Relaxed structures: P6/mmm YSi2(10-11) on Fd-3m Si(110)

4 cells of YSi2(10-11) on 4 of Si(110), with [11-2-3] along [001]; the film is strained by +1.1% and −4.5% in the plane and +1.4% along its normal. The learned potential PET-MAD placed the film on the substrate, for up to three pairs of terminations. DFT then relaxed up to 6 Å on each side of the interface, with the rest of the substrate held and the rest of the film rigid, and the same atoms of each slab alone.

The interface (8 H, 136 Si and 20 Y atoms), relaxed in r2SCAN+rVV10:
164
Lattice="0 5.431 0 -15.3612 0 0 0 0 50.4" pbc="T T F"
H -15.353 2.223 7.157
H -11.513 2.223 7.157
H -7.673 2.223 7.157
H -3.832 2.223 7.157
H -13.43 4.58 7.157
H -9.589 4.58 7.157
H -5.749 4.58 7.157
H -1.909 4.58 7.157
Si -13.434 0.02 8.372
Si -9.593 0.02 8.372
Si -5.753 0.02 8.372
Si -1.913 0.02 8.372
Si -15.353 1.355 8.374
Si -11.513 1.355 8.374
Si -7.672 1.355 8.374
Si -3.832 1.355 8.374
Si -15.355 2.723 10.273
Si -11.515 2.723 10.273
Si -7.675 2.723 10.273
Si -3.834 2.723 10.273
Si -13.434 4.077 10.272
Si -9.594 4.077 10.272
Si -5.754 4.077 10.272
Si -1.913 4.077 10.272
Si -13.439 0.004 12.187
Si -9.598 0.004 12.187
Si -5.758 0.004 12.187
Si -1.918 0.004 12.187
Si -15.357 1.359 12.185
Si -11.517 1.359 12.185
Si -7.677 1.359 12.185
Si -3.836 1.359 12.185
Si -11.521 2.716 14.1
Si -7.681 2.716 14.1
Si -3.84 2.716 14.1
Si 0 2.716 14.1
Si -13.441 4.073 14.1
Si -9.601 4.073 14.1
Si -5.76 4.073 14.1
Si -1.92 4.073 14.1
Si -13.441 0 16.02
Si -9.601 0 16.02
Si -5.76 0 16.02
Si -1.92 0 16.02
Si -11.521 1.358 16.02
Si -7.681 1.358 16.02
Si -3.84 1.358 16.02
Si 0 1.358 16.02
Si -11.521 2.716 17.94
Si -7.681 2.716 17.94
Si -3.84 2.716 17.94
Si 0 2.716 17.94
Si -13.441 4.073 17.94
Si -9.601 4.073 17.94
Si -5.76 4.073 17.94
Si -1.92 4.073 17.94
Si -13.441 0 19.861
Si -9.601 0 19.861
Si -5.76 0 19.861
Si -1.92 0 19.861
Si -11.521 1.358 19.861
Si -7.681 1.358 19.861
Si -3.84 1.358 19.861
Si 0 1.358 19.861
Si -11.521 2.716 21.781
Si -7.681 2.716 21.781
Si -3.84 2.716 21.781
Si 0 2.716 21.781
Si -13.441 4.073 21.781
Si -9.601 4.073 21.781
Si -5.76 4.073 21.781
Si -1.92 4.073 21.781
Si -13.441 0 23.701
Si -9.601 0 23.701
Si -5.76 0 23.701
Si -1.92 0 23.701
Si -11.521 1.358 23.701
Si -7.681 1.358 23.701
Si -3.84 1.358 23.701
Si 0 1.358 23.701
Si -11.517 2.75 25.561
Si -7.671 2.684 25.644
Si -0.029 2.734 25.621
Si -13.47 4.081 25.605
Si -9.584 4.062 25.635
Si -5.754 4.055 25.639
Si -1.945 4.072 25.616
Si -3.854 2.68 25.663
Si -13.493 0.1 27.438
Si -11.52 1.322 27.384
Si -1.909 0.035 27.509
Si -7.684 1.286 27.551
Si -3.863 1.332 27.632
Si -0.036 1.454 27.593
Si -5.776 5.348 27.613
Si -9.608 5.399 27.58
Si -11.642 2.825 29.116
Si -9.562 3.9 29.442
Si -13.369 4.353 29.398
Si -15.202 2.892 29.506
Si -5.87 3.831 29.466
Si -1.96 4.195 29.465
Si -7.751 2.385 29.6
Si -3.763 2.633 29.622
Si -2.461 0.565 31.124
Si -11.839 1.746 31.156
Si -6.331 4.963 31.508
Si -14.191 2.1 31.592
Si -10.302 3.558 31.736
Y -9.053 0.828 32.034
Y -5.337 2.192 32.13
Y -1.479 3.274 32.2
Y -12.95 4.77 32.25
Si -0.395 0.572 32.469
Si -8 3.553 32.516
Si -4.118 4.952 32.502
Si -11.311 1.03 34.104
Si -3.556 3.474 34.247
Si -7.432 2.195 34.304
Si -15.023 4.889 34.385
Y -2.438 0.784 34.794
Y -13.969 2.174 34.819
Y -10.07 3.618 34.802
Y -6.238 4.915 34.795
Si -9.124 0.848 35.133
Si -5.233 2.197 35.182
Si -1.363 3.524 35.172
Si -12.763 4.919 35.17
Si -4.487 0.855 36.954
Si -0.646 2.213 36.954
Si -12.167 3.571 36.954
Si -8.327 4.929 36.954
Y -11.076 0.847 37.4
Y -7.236 2.205 37.4
Y -3.396 3.562 37.4
Y -14.916 4.92 37.4
Si -2.304 0.838 37.846
Si -13.825 2.196 37.846
Si -9.985 3.554 37.846
Si -6.144 4.912 37.846
Si -13.172 0.795 39.597
Si -9.332 2.153 39.597
Si -5.491 3.511 39.597
Si -1.651 4.869 39.597
Y -4.416 0.789 40.034
Y -0.576 2.147 40.034
Y -12.097 3.505 40.034
Y -8.257 4.862 40.034
Si -10.97 0.75 40.455
Si -7.13 2.108 40.455
Si -3.29 3.465 40.455
Si -14.811 4.823 40.455
Si -6.591 0.86 42.396
Si -2.751 2.217 42.396
Si -14.271 3.575 42.396
Si -10.431 4.933 42.396
Y -13.16 0.844 42.537
Y -9.32 2.202 42.537
Y -5.479 3.56 42.537
Y -1.639 4.918 42.537
Si -4.379 0.774 43.281
Si -0.538 2.132 43.281
Si -12.059 3.49 43.281
Si -8.219 4.848 43.281

The strained slab of P6/mmm YSi2(10-11) alone (40 Si and 20 Y atoms), relaxed in r2SCAN+rVV10:
60
Lattice="0 5.431 0 -15.3612 0 0 0 0 25.6" pbc="T T F"
Si -2.656 0.825 6.936
Si -14.177 2.183 6.936
Si -10.336 3.541 6.936
Si -6.496 4.898 6.936
Y -9.214 0.724 7.664
Si -0.408 0.673 7.733
Si -11.929 2.03 7.733
Y -5.373 2.082 7.664
Si -8.088 3.388 7.734
Y -1.533 3.44 7.664
Si -4.248 4.746 7.734
Y -13.054 4.798 7.664
Si -11.38 0.818 9.722
Si -7.54 2.175 9.722
Si -3.7 3.533 9.722
Si -15.221 4.891 9.722
Y -2.56 0.775 10.167
Y -14.081 2.133 10.167
Y -10.241 3.491 10.166
Y -6.4 4.849 10.167
Si -9.161 0.751 10.572
Si -5.321 2.109 10.572
Si -1.48 3.467 10.572
Si -13.001 4.824 10.572
Si -4.603 0.777 12.355
Si -0.763 2.135 12.355
Si -12.284 3.493 12.355
Si -8.443 4.85 12.355
Y -11.192 0.769 12.8
Y -7.352 2.126 12.8
Y -3.512 3.484 12.8
Y -15.033 4.842 12.8
Si -2.421 0.76 13.246
Si -13.941 2.118 13.246
Si -10.101 3.475 13.246
Si -6.261 4.833 13.246
Si -13.288 0.717 14.997
Si -9.448 2.075 14.997
Si -5.608 3.433 14.997
Si -1.767 4.79 14.997
Y -4.533 0.711 15.434
Y -0.692 2.069 15.434
Y -12.213 3.426 15.434
Y -8.373 4.784 15.434
Si -11.087 0.672 15.856
Si -7.247 2.03 15.856
Si -3.406 3.387 15.856
Si -14.927 4.745 15.856
Si -6.707 0.781 17.796
Si -2.867 2.139 17.796
Si -14.388 3.497 17.796
Si -10.547 4.854 17.796
Y -13.276 0.766 17.937
Y -9.436 2.124 17.937
Y -5.596 3.482 17.937
Y -1.755 4.839 17.937
Si -4.495 0.696 18.681
Si -0.655 2.054 18.681
Si -12.176 3.411 18.681
Si -8.335 4.769 18.681
